Relaxed surfaces of Nb2C3Y (P-3m1)

Miller indices refer to the conventional cell with roughly a = 3.3 Å, c = 16.3 Å. A slab's termination, or an adsorbate's site, needn't be the most stable one. Unless it was free, the lattice is the bulk crystal's, which may come from another functional.

A (01-14) slab (30 C, 20 Nb and 10 Y atoms), relaxed in r2SCAN:
60
Lattice="3.2573 0 0 0 19.8858 0 0 0 24.9648" pbc="T T F"
Y 1.629 1.765 7.657
C 0 3.707 7.71
Y 1.629 14.805 7.696
C 0 16.708 7.707
C 0 19.785 7.839
C 0 6.798 7.919
Nb 1.629 5.194 7.979
C 0 9.899 7.998
C 0 12.938 7.984
Nb 1.629 18.252 7.956
Nb 1.629 8.345 8.135
Nb 1.629 11.452 8.183
C 1.629 5.214 10.035
C 1.629 18.315 9.995
Nb 0 0.047 10.106
Y 0 3.344 10.142
Y 0 16.457 10.136
C 1.629 1.548 10.153
Nb 0 6.769 10.228
C 1.629 8.325 10.197
C 1.629 11.495 10.226
Nb 0 13.186 10.236
C 1.629 14.613 10.185
Nb 0 9.871 10.314
C 0 0.063 12.358
C 0 6.801 12.412
Nb 1.629 8.357 12.427
C 0 13.122 12.442
Nb 1.629 1.601 12.482
Y 1.629 4.958 12.515
C 0 9.965 12.523
Nb 1.629 11.544 12.482
Nb 1.629 14.731 12.537
Y 1.629 18.13 12.45
C 0 3.138 12.607
C 0 16.286 12.553
Nb 0 9.901 14.729
C 1.629 11.592 14.739
Nb 0 13.216 14.651
Nb 0 16.318 14.736
C 1.629 1.654 14.812
Y 0 6.63 14.828
C 1.629 8.475 14.78
C 1.629 14.762 14.767
Y 0 19.743 14.822
Nb 0 3.155 14.859
C 1.629 17.873 14.93
C 1.629 4.772 14.97
Nb 1.629 11.635 16.782
Nb 1.629 14.742 16.829
Nb 1.629 4.835 17.009
C 0 10.149 16.981
C 0 13.188 16.966
C 0 16.29 17.046
Nb 1.629 17.894 16.986
C 0 3.302 17.126
Y 1.629 1.436 17.307
C 0 6.379 17.258
Y 1.629 8.282 17.268
C 0 19.38 17.255

A (01-11) slab (48 C, 32 Nb and 16 Y atoms), relaxed in r2SCAN:
96
Lattice="6.5146 0 0 -1.6287 16.6157 0 0 0 26.4445" pbc="T T F"
Y 3.253 3.491 7.488
Y -0.002 3.455 7.559
Nb 4.885 8.69 8.047
C 3.252 1.22 8.192
C 4.912 4.923 8.296
C 4.884 16.057 8.327
C 1.609 4.901 8.363
C -0.132 9.868 8.517
C 3.386 9.87 8.514
Nb 1.458 0.56 9.13
Nb 5.047 0.561 9.129
Nb 0.046 6.12 9.31
Nb 3.203 6.136 9.314
Nb 1.627 11.167 9.266
Nb 4.886 11.31 9.369
C 3.268 2.019 9.464
C -0.006 1.995 9.605
C 0.022 12.598 9.696
C 3.23 12.598 9.701
C 4.882 7.583 9.822
C 1.629 7.529 9.89
Y 4.883 14.449 10.142
Y 1.627 14.361 10.181
Y 1.641 3.527 10.477
Y 4.866 3.548 10.462
Nb 0.063 8.877 10.543
Nb 3.194 8.883 10.544
C 0.021 16.194 10.968
C 3.23 16.191 10.974
C -0.001 5.257 11.151
C 3.254 5.269 11.152
C 1.628 10.4 11.153
C 4.884 10.438 11.203
Nb 3.265 0.916 11.85
Nb -0.009 0.975 11.929
Nb 4.889 6.678 11.89
Nb 0.027 11.913 11.864
Nb 3.232 11.921 11.863
Nb 1.624 6.602 11.987
C 1.627 13.283 12.391
C 4.884 13.282 12.437
C 1.626 2.322 12.591
C 4.89 2.317 12.597
C 0.004 8.052 12.587
C 3.251 8.05 12.587
Y 0.003 14.966 13.117
Y 3.257 14.974 13.117
Nb 1.622 9.488 13.201
Nb 4.892 9.523 13.243
Y -0.003 4.044 13.328
Y 3.257 4.037 13.327
C 3.254 0.078 13.848
C 0.003 0.073 13.853
C -0.004 10.959 13.858
C 3.264 10.96 13.857
C 1.631 5.728 14.007
C 4.887 5.728 14.054
Nb 1.638 1.419 14.515
Nb 4.891 12.408 14.457
Nb 4.878 1.478 14.595
Nb -0.027 7.098 14.58
Nb 3.282 7.089 14.581
Nb 1.626 12.333 14.554
C 1.63 8.573 15.241
C 4.886 8.61 15.292
C 3.261 13.741 15.293
C 0.001 13.754 15.293
C -0.021 2.816 15.477
C 3.284 2.819 15.471
Nb -0.063 10.134 15.901
Nb 3.321 10.128 15.901
Y 1.648 15.462 15.983
Y 4.873 15.483 15.968
Y 1.632 4.561 16.302
Y 4.888 4.649 16.264
C 1.633 11.427 16.623
C 4.885 11.482 16.554
C -0.022 6.412 16.748
C 3.284 6.412 16.743
C 1.634 0.399 16.84
C 4.875 0.375 16.981
Nb 1.629 7.701 17.075
Nb -0.046 12.891 17.135
Nb 3.312 12.874 17.13
Nb 4.887 7.843 17.178
Nb 0.171 1.835 17.314
Nb 3.096 1.834 17.315
C 0.132 9.142 17.928
C 3.129 9.14 17.931
C 1.63 2.954 18.118
C 1.603 14.087 18.148
C 4.906 14.109 18.082
C 4.891 1.175 18.253
Nb 1.63 10.32 18.397
Y 0.002 15.556 18.886
Y 3.262 15.519 18.957

A (01-13) slab (30 C, 20 Nb and 10 Y atoms), relaxed in r2SCAN with the first 22 atoms held:
60
Lattice="3.2573 0 0 -1.6287 18.4321 0 0 0 27.739" pbc="T T F"
Nb 1.629 8.568 11.793
C 0 10.126 12.047
Nb 1.629 11.715 12.284
C 0 13.208 12.571
Y 1.629 15.08 12.662
C 0 16.903 12.778
Nb 0 0 13.046
C 1.629 1.529 13.315
Y 0 3.352 13.431
C 1.629 5.224 13.522
Nb 0 6.717 13.809
C 1.629 8.306 14.046
Nb 0 9.864 14.299
C 1.629 11.421 14.553
Nb 0 13.01 14.79
C 1.629 14.503 15.077
Y 0 16.375 15.168
C 1.629 18.198 15.284
Nb 1.629 1.295 15.552
C 0 2.824 15.821
Y 1.629 4.647 15.937
C 0 6.519 16.028
Y 1.629 12.644 7.48
C 0 14.261 7.741
Nb 1.629 15.835 8.233
C 0 17.296 8.247
Y 0 0.761 8.276
C 1.628 2.684 8.534
Nb 0.001 4.14 8.968
C 1.628 5.755 9.089
Nb 0 7.267 9.486
C 1.629 8.854 9.536
Nb -0.001 10.345 9.93
C 1.629 11.904 9.897
Y 0 13.692 10.165
C 1.629 15.598 10.24
Nb 0 17.184 10.559
C 0 0.236 10.725
Y 1.629 2.031 10.906
C 0 3.919 11.006
Nb 1.629 5.445 11.376
C 0 6.996 11.535
Nb 1.629 7.938 16.276
C 0 9.582 16.515
Nb 1.629 11.167 16.692
C 0 12.719 17.03
Nb 1.629 14.301 17.209
C 0 15.804 17.61
C 1.629 1.191 17.797
Nb 0 2.666 17.885
Y 1.629 17.772 17.923
C 1.629 4.155 18.302
C 1.629 7.811 18.495
Y 0 5.987 18.559
Nb 0 9.336 18.562
C 1.628 10.763 18.955
Nb 0 12.386 19.061
C 1.628 13.729 19.455
Nb 0 15.45 19.673
C 1.629 16.578 20.064

A (01-15) slab (30 C, 20 Nb and 10 Y atoms), relaxed in r2SCAN with the first 23 atoms held:
60
Lattice="3.2573 0 0 -1.6287 21.6117 0 0 0 25.641" pbc="T T F"
C 1.629 18.261 10.94
Nb 0 16.742 11.007
C 1.629 15.141 11.145
Nb 0 13.567 11.26
C 1.629 11.994 11.374
Nb 0 10.393 11.512
C 1.629 8.874 11.579
Y 0 7.032 11.925
C 1.629 5.231 12.235
Nb 0 3.682 12.328
C 1.629 2.133 12.422
Y 0 0.332 12.732
Nb 1.629 18.583 13.145
C 0 20.102 13.077
C 0 16.982 13.282
Nb 1.629 15.408 13.397
C 0 13.835 13.511
Nb 1.629 12.234 13.649
C 0 10.715 13.716
Y 1.629 8.873 14.062
C 0 7.073 14.372
Nb 1.629 5.523 14.466
C 0 3.974 14.559
Y 0 2.939 7.551
C 1.629 1.38 7.9
C 0 19.998 8.195
Nb 1.629 21.455 8.275
Y 1.629 18.131 8.385
C 0 16.357 8.786
C 0 13.321 9.005
Nb 1.629 14.888 9.082
C 0 10.214 9.276
Nb 1.629 11.794 9.302
C 0 7.139 9.463
Nb 1.628 8.625 9.519
Y 1.629 5.253 9.692
C 0 3.366 9.931
Nb 1.629 1.861 10.225
C 0 0.239 10.276
Y 0 20.014 10.653
Y 1.629 2.21 14.863
C 0 0.352 15.212
Nb 0 20.395 15.208
Nb 0 17.293 15.43
C 1.629 18.841 15.401
C 1.629 15.686 15.625
C 1.629 12.557 15.863
Nb 0 13.981 15.866
Y 0 10.74 16.329
Nb 0 7.362 16.43
C 1.628 8.903 16.503
C 1.629 5.873 16.716
Y 0 4.057 17.107
Nb 0 0.607 17.246
C 1.629 2.129 17.323
Nb 1.629 19.032 17.451
C 0 20.638 17.497
Nb 1.629 15.874 17.682
C 0 17.553 17.696
C 0 14.585 17.852

A (01-16) slab (36 C, 24 Nb and 12 Y atoms), relaxed in r2SCAN:
72
Lattice="3.2573 0 0 0 23.5499 0 0 0 26.5954" pbc="T T F"
Y 0 18.372 7.559
C 0 8.067 7.819
C 1.629 16.836 8.007
Nb 1.629 6.797 8.135
C 0 5.173 8.32
C 1.629 13.852 8.543
Nb 0 15.324 8.501
Nb 1.629 3.751 8.75
C 0 2.18 8.847
Y 0 11.993 8.872
Nb 1.629 0.67 9.219
C 0 22.716 9.25
C 1.629 10.281 9.551
Y 1.629 20.881 9.553
Nb 0 8.842 9.737
C 0 18.998 9.89
C 1.629 7.222 10.166
Nb 1.629 17.514 10.293
C 0 15.882 10.459
Nb 0 5.669 10.566
C 1.629 4.133 10.779
Y 1.629 14.055 10.978
Nb 0 2.62 11.125
C 1.629 1.059 11.239
C 0 12.286 11.383
Nb 1.629 10.841 11.67
Y 0 22.803 11.717
C 0 9.25 12.048
C 1.629 21.039 12.057
Nb 1.629 7.708 12.339
Nb 0 19.53 12.262
C 1.629 17.971 12.407
C 0 6.198 12.715
Y 0 16.182 12.891
Nb 1.629 4.615 12.968
C 0 3.07 13.245
C 1.629 14.397 13.351
Nb 0 12.853 13.628
Y 1.629 1.286 13.705
C 1.629 11.269 13.88
C 0 23.046 14.188
Nb 0 9.76 14.256
Nb 1.629 21.488 14.333
C 1.629 8.217 14.548
C 0 19.978 14.538
Nb 0 6.626 14.926
Y 1.629 18.215 14.879
C 1.629 5.181 15.213
C 0 16.409 15.356
Nb 1.629 14.847 15.47
Y 0 3.413 15.617
C 0 13.335 15.817
Nb 1.629 11.799 16.029
C 1.629 1.585 16.136
Nb 0 23.503 16.302
C 0 10.245 16.429
C 1.629 22.019 16.706
Nb 1.629 8.625 16.858
C 0 7.187 17.044
Y 0 20.137 17.043
C 1.629 18.301 17.345
Nb 0 16.797 17.377
Y 1.629 5.474 17.723
C 1.629 15.288 17.749
Nb 0 13.716 17.845
Nb 1.629 2.144 18.095
C 0 3.616 18.052
C 1.629 12.295 18.275
Nb 0 10.671 18.46
C 0 0.632 18.589
C 1.629 9.401 18.776
Y 1.629 22.645 19.037
